Relaxed structures: P63/mmc PdTe(0001) on P-62m CaAgAs(10-10)

2 cells of PdTe(0001) on 1 of CaAgAs(10-10), with [11-20] along [0001]; the film is strained by +2.3% and −0.6% in the plane and −0.8% along its normal. The learned potential PET-MAD placed the film on the substrate, for up to three pairs of terminations. DFT then relaxed up to 6 Å on each side of the interface, with the rest of the substrate held and the rest of the film rigid, and the same atoms of each slab alone.

The interface (12 Ag, 12 As, 12 Ca, 10 Pd and 10 Te atoms), relaxed in r2SCAN+rVV10:
56
Lattice="4.2642 0 0 0 7.1804 0 0 0 50.4" pbc="T T F"
As 0.001 0.005 6.753
Ca 4.263 2.899 6.84
Ag 2.132 5.588 7.009
Ag 2.127 0.902 8.302
As 2.132 3.571 8.754
Ca 4.263 5.732 9.354
Ca 4.263 2.072 10.397
As 2.131 7.178 10.919
Ag 2.132 4.486 11.406
Ag 2.132 1.798 12.958
As 0 3.59 12.958
Ca 0 6.562 12.958
Ag 2.132 4.486 14.51
As 2.132 0 15.031
Ca 0 2.104 15.531
Ca 0 5.695 16.603
As 2.132 3.59 17.103
Ag 2.132 0.896 17.625
As 0 0 19.176
Ca 0 2.971 19.176
Ag 2.132 5.388 19.176
Ag 2.132 0.896 20.728
As 2.132 3.59 21.249
Ca 0 5.695 21.75
Ca 0 2.104 22.821
As 2.132 0 23.322
Ag 2.132 4.486 23.843
Ag 2.14 1.798 25.387
As 0.007 3.594 25.378
Ca 0.006 6.561 25.392
Ag 2.139 4.51 26.899
As 2.143 0.012 27.465
Ca 0.026 2.075 27.927
Ca 0.003 5.734 29.099
As 2.175 3.566 29.45
Ag 2.215 0.881 30.181
Pd 0.064 3.043 30.835
Pd 2.056 5.403 31.202
Te 4.211 6.81 32.227
Te 2.222 3.121 32.63
Pd 0.111 1.896 33.794
Pd 2.36 5.476 33.942
Te 2.274 0.683 35.285
Te 0.194 4.262 35.349
Pd 0.169 1.838 36.711
Pd 2.301 5.428 36.711
Te 2.302 3.025 38.127
Te 0.17 6.615 38.127
Pd 0.162 1.849 39.536
Pd 2.294 5.439 39.536
Te 2.302 0.658 40.985
Te 0.17 4.248 40.985
Pd 0.171 1.847 42.395
Pd 2.303 5.437 42.395
Te 2.302 3.024 43.643
Te 0.17 6.614 43.643

The strained slab of P63/mmc PdTe(0001) alone (10 Pd and 10 Te atoms), relaxed in r2SCAN+rVV10:
20
Lattice="4.2642 0 0 0 7.1804 0 0 0 25.6" pbc="T T F"
Pd 2.376 5.925 6.658
Te 0.244 0.042 7.143
Te 2.376 3.147 7.373
Pd 0.244 4.604 7.737
Pd 0.248 1.978 9.03
Pd 2.377 5.221 9.322
Te 2.382 0.662 10.527
Te 0.248 4.239 10.622
Pd 0.252 1.873 11.995
Pd 2.384 5.463 11.995
Te 2.385 3.06 13.411
Te 0.253 6.65 13.411
Pd 0.244 1.884 14.82
Pd 2.376 5.474 14.82
Te 2.384 0.693 16.27
Te 0.252 4.283 16.27
Pd 0.253 1.882 17.679
Pd 2.385 5.472 17.679
Te 2.385 3.059 18.927
Te 0.252 6.649 18.927

The interface (12 Ag, 12 As, 12 Ca, 10 Pd and 10 Te atoms), relaxed in r2SCAN+rVV10:
56
Lattice="4.2642 0 0 0 7.1804 0 0 0 50.4" pbc="T T F"
Ag 2.128 1.228 6.643
As 2.134 3.754 6.872
Ca 0.002 5.638 7.239
Ca 4.261 2.271 8.469
As 2.131 7.157 8.914
Ag 2.128 4.495 9.467
Ag 2.133 1.818 10.993
As 4.264 3.613 11.048
Ca 4.263 6.577 10.973
Ag 2.132 4.486 12.523
As 2.132 0 13.044
Ca 0 2.104 13.544
Ca 0 5.695 14.616
As 2.132 3.59 15.116
Ag 2.132 0.896 15.637
As 0 0 17.189
Ca 0 2.971 17.189
Ag 2.132 5.388 17.189
Ag 2.132 0.896 18.741
As 2.132 3.59 19.262
Ca 0 5.695 19.763
Ca 0 2.104 20.834
As 2.132 0 21.335
Ag 2.132 4.486 21.856
Ag 2.132 1.798 23.408
As 0 3.59 23.408
Ca 0 6.562 23.408
Ag 2.132 4.486 24.959
As 2.133 0.007 25.459
Ca 0.001 2.112 25.994
Ca 0.001 5.646 27.004
As 2.134 3.583 27.579
Ag 2.135 0.967 27.997
As 0.005 0.095 29.404
Ag 2.134 5.36 29.481
Ca 0.003 3.004 29.899
Pd 2.14 0.695 30.887
Pd 0.001 5.673 31.28
Te 2.136 4.536 32.502
Te 0.01 1.073 32.61
Pd 2.144 2.249 33.954
Pd 0.019 5.895 34.02
Te 0.015 3.494 35.414
Te 2.15 7.09 35.438
Pd 2.148 2.344 36.819
Pd 0.016 5.934 36.819
Te 0.017 1.156 38.235
Te 2.15 4.746 38.235
Pd 2.141 2.332 39.644
Pd 0.009 5.922 39.644
Te 0.017 3.523 41.094
Te 2.149 7.113 41.094
Pd 2.15 2.334 42.503
Pd 0.018 5.924 42.503
Te 0.017 1.157 43.751
Te 2.149 4.747 43.751

The interface (12 Ag, 12 As, 12 Ca, 10 Pd and 10 Te atoms), relaxed in r2SCAN+rVV10:
56
Lattice="4.2642 0 0 0 7.1804 0 0 0 51.2" pbc="T T F"
Ca 4.262 1.94 6.834
As 2.13 0.12 7.223
Ag 2.128 4.766 7.963
Ag 2.131 1.835 9.33
As 4.262 3.612 9.252
Ca 4.262 6.623 9.257
Ag 2.132 4.492 10.872
As 2.131 0.01 11.393
Ca 0 2.104 11.86
Ca 0 5.695 12.932
As 2.132 3.59 13.432
Ag 2.132 0.896 13.954
As 0 0 15.505
Ca 0 2.971 15.505
Ag 2.132 5.388 15.505
Ag 2.132 0.896 17.057
As 2.132 3.59 17.578
Ca 0 5.695 18.079
Ca 0 2.104 19.15
As 2.132 0 19.651
Ag 2.132 4.486 20.172
Ag 2.132 1.798 21.724
As 0 3.59 21.724
Ca 0 6.562 21.724
Ag 2.132 4.486 23.276
As 2.132 0 23.797
Ca 0 2.104 24.297
Ca 0 5.695 25.363
As 2.131 3.599 25.861
Ag 2.131 0.91 26.385
As 4.263 0.04 27.927
Ca 4.261 2.963 27.948
Ag 2.131 5.496 27.874
Ag 2.11 1.011 29.622
As 2.131 3.666 29.822
Ca 4.263 5.664 30.439
Pd 4.227 1.364 31.623
Pd 2.143 4.464 32.136
Te 2.106 0.006 32.552
Te 0.014 3.448 33.396
Pd 0.042 0.985 34.518
Pd 2.155 4.5 34.783
Te 0.033 5.802 35.976
Te 2.179 2.037 36.104
Pd 0.046 0.963 37.477
Pd 2.178 4.553 37.477
Te 0.047 3.366 38.894
Te 2.179 6.956 38.894
Pd 0.039 0.951 40.302
Pd 2.171 4.542 40.302
Te 2.179 2.143 41.752
Te 0.047 5.733 41.752
Pd 0.048 0.954 43.162
Pd 2.18 4.544 43.162
Te 0.047 3.367 44.41
Te 2.179 6.957 44.41
